Relaxed structures: R-3m PtCoO2(0001) on F-43m ZnS(111)B

7 cells of PtCoO2(0001) on 4 of ZnS(111)B, with [5-4-10] along [10-1]; the film is strained by +2.0% and +2.0% in the plane and −0.6% along its normal. The learned potential PET-MAD placed the film on the substrate, for up to three pairs of terminations. DFT then relaxed up to 6 Å on each side of the interface, with the rest of the substrate held and the rest of the film rigid, and the same atoms of each slab alone.

The interface (14 Co, 28 O, 14 Pt, 32 S and 32 Zn atoms), relaxed in r2SCAN+rVV10:
120
Lattice="7.595 0 0 3.7975 6.5775 0 0 0 50.4" pbc="T T F"
S 5.033 0.703 7.376
Zn 3.96 1.877 8.97
Zn 9.3 5.765 8.978
Zn 7.683 2.244 9.677
S 2.047 3.372 9.732
Zn 5.662 5.463 9.944
S 7.522 0.006 10.074
S 5.664 3.227 10.07
S 7.532 6.544 10.344
Zn 1.961 3.324 12.16
Zn 7.583 0.013 12.423
Zn 5.701 3.275 12.422
Zn 7.558 6.557 12.6
S 5.692 1.096 13.21
S 1.864 1.172 13.171
S 7.644 4.317 13.17
S 3.797 4.386 13.15
Zn 1.899 1.096 15.501
Zn 5.696 1.096 15.501
Zn 3.798 4.385 15.501
Zn 7.595 4.385 15.501
S 3.798 2.192 16.276
S 7.595 2.192 16.276
S 5.696 5.481 16.276
S 9.494 5.481 16.276
Zn 3.798 2.192 18.602
Zn 7.595 2.192 18.602
Zn 5.696 5.481 18.602
Zn 9.494 5.481 18.602
S 0 0 19.377
S 3.798 0 19.377
S 1.899 3.289 19.377
S 5.696 3.289 19.377
Zn 0 0 21.703
Zn 3.798 0 21.703
Zn 1.899 3.289 21.703
Zn 5.696 3.289 21.703
S 1.899 1.096 22.478
S 5.696 1.096 22.478
S 3.798 4.385 22.478
S 7.595 4.385 22.478
Zn 1.899 1.096 24.803
Zn 5.696 1.096 24.803
Zn 3.798 4.385 24.803
Zn 7.595 4.385 24.803
S 3.798 2.192 25.578
S 7.595 2.192 25.578
S 5.696 5.481 25.578
S 9.494 5.481 25.578
Zn 3.791 2.151 27.88
Zn 7.634 2.201 27.88
Zn 5.669 5.503 27.88
Zn 9.495 5.478 28.013
S 5.698 3.284 28.529
S 0.035 0.054 28.748
S 1.934 3.228 28.748
S 7.53 6.574 28.748
Zn 5.691 3.283 30.849
Zn 0.505 0.227 31.083
Zn 3.344 0.312 31.084
Zn 1.842 2.729 31.082
S 3.782 4.462 31.349
S 5.63 1.036 31.35
S 7.67 4.348 31.352
Pt 1.9 1.091 33.003
Pt 6.688 0.295 33.282
Pt 4.658 1.908 33.291
Pt 7.394 3.071 33.292
Pt 2.615 3.91 33.281
Pt 5.021 4.882 33.289
Pt 7.796 5.632 33.282
O 1.898 1.091 35.24
O 6.803 0.143 35.309
O 4.579 2.047 35.316
O 7.322 2.934 35.317
O 2.422 3.892 35.307
O 5.183 4.871 35.316
O 7.863 5.812 35.309
Co 3.512 0.787 36.239
Co 8.948 2.64 36.239
Co 9.493 5.475 36.245
Co 4.626 6.423 36.24
Co 6.234 1.71 36.252
Co 4.064 3.603 36.251
Co 6.788 4.536 36.25
O 5.146 0.463 37.189
O 7.865 1.398 37.187
O 2.977 2.346 37.187
O 5.695 3.284 37.188
O 8.412 4.217 37.188
O 3.528 5.169 37.188
O 6.244 6.106 37.187
Pt 5.152 0.465 39.19
Pt 7.864 1.404 39.19
Pt 2.982 2.344 39.19
Pt 5.694 3.283 39.19
Pt 8.407 4.223 39.19
Pt 3.524 5.163 39.19
Pt 6.237 6.102 39.19
O 5.149 0.464 41.162
O 7.862 1.404 41.162
O 2.979 2.343 41.162
O 5.692 3.283 41.162
O 8.405 4.223 41.162
O 3.522 5.162 41.162
O 6.234 6.102 41.162
Co 6.778 0.153 42.136
Co 1.896 1.092 42.136
Co 4.608 2.032 42.136
Co 7.321 2.972 42.136
Co 2.438 3.911 42.136
Co 5.151 4.851 42.136
Co 7.863 5.791 42.136
O 3.524 0.78 42.985
O 6.236 1.72 42.985
O 8.949 2.659 42.985
O 4.066 3.599 42.985
O 6.779 4.539 42.985
O 9.491 5.478 42.985
O 4.609 6.418 42.985

The strained slab of R-3m PtCoO2(0001) alone (14 Co, 28 O and 14 Pt atoms), relaxed in r2SCAN+rVV10:
56
Lattice="7.595 0 0 3.7975 6.5775 0 0 0 23.04" pbc="T T F"
Pt 6.784 0.145 6.682
Pt 1.902 1.085 6.682
Pt 4.614 2.025 6.682
Pt 7.327 2.964 6.682
Pt 2.444 3.904 6.682
Pt 5.157 4.843 6.682
Pt 7.869 5.783 6.682
O 6.781 0.148 8.703
O 1.899 1.088 8.703
O 4.611 2.028 8.703
O 7.324 2.967 8.703
O 2.441 3.907 8.703
O 5.153 4.846 8.703
O 7.866 5.786 8.703
Co 3.526 0.775 9.644
Co 6.239 1.715 9.644
Co 8.951 2.655 9.644
Co 4.068 3.594 9.644
Co 6.781 4.534 9.644
Co 9.494 5.473 9.644
Co 4.611 6.413 9.644
O 5.153 0.462 10.593
O 7.866 1.401 10.593
O 2.983 2.341 10.593
O 5.696 3.281 10.593
O 8.408 4.22 10.593
O 3.526 5.16 10.593
O 6.239 6.1 10.593
Pt 5.151 0.462 12.594
Pt 7.864 1.402 12.594
Pt 2.981 2.342 12.594
Pt 5.694 3.281 12.594
Pt 8.406 4.221 12.594
Pt 3.524 5.161 12.594
Pt 6.236 6.1 12.594
O 5.149 0.462 14.565
O 7.862 1.401 14.565
O 2.979 2.341 14.565
O 5.692 3.281 14.565
O 8.404 4.22 14.565
O 3.522 5.16 14.565
O 6.234 6.1 14.565
Co 6.778 0.151 15.54
Co 1.895 1.09 15.54
Co 4.608 2.03 15.54
Co 7.32 2.97 15.54
Co 2.438 3.909 15.54
Co 5.15 4.849 15.54
Co 7.863 5.788 15.54
O 3.524 0.778 16.388
O 6.236 1.718 16.388
O 8.949 2.657 16.388
O 4.066 3.597 16.388
O 6.779 4.537 16.388
O 9.491 5.476 16.388
O 4.609 6.416 16.388
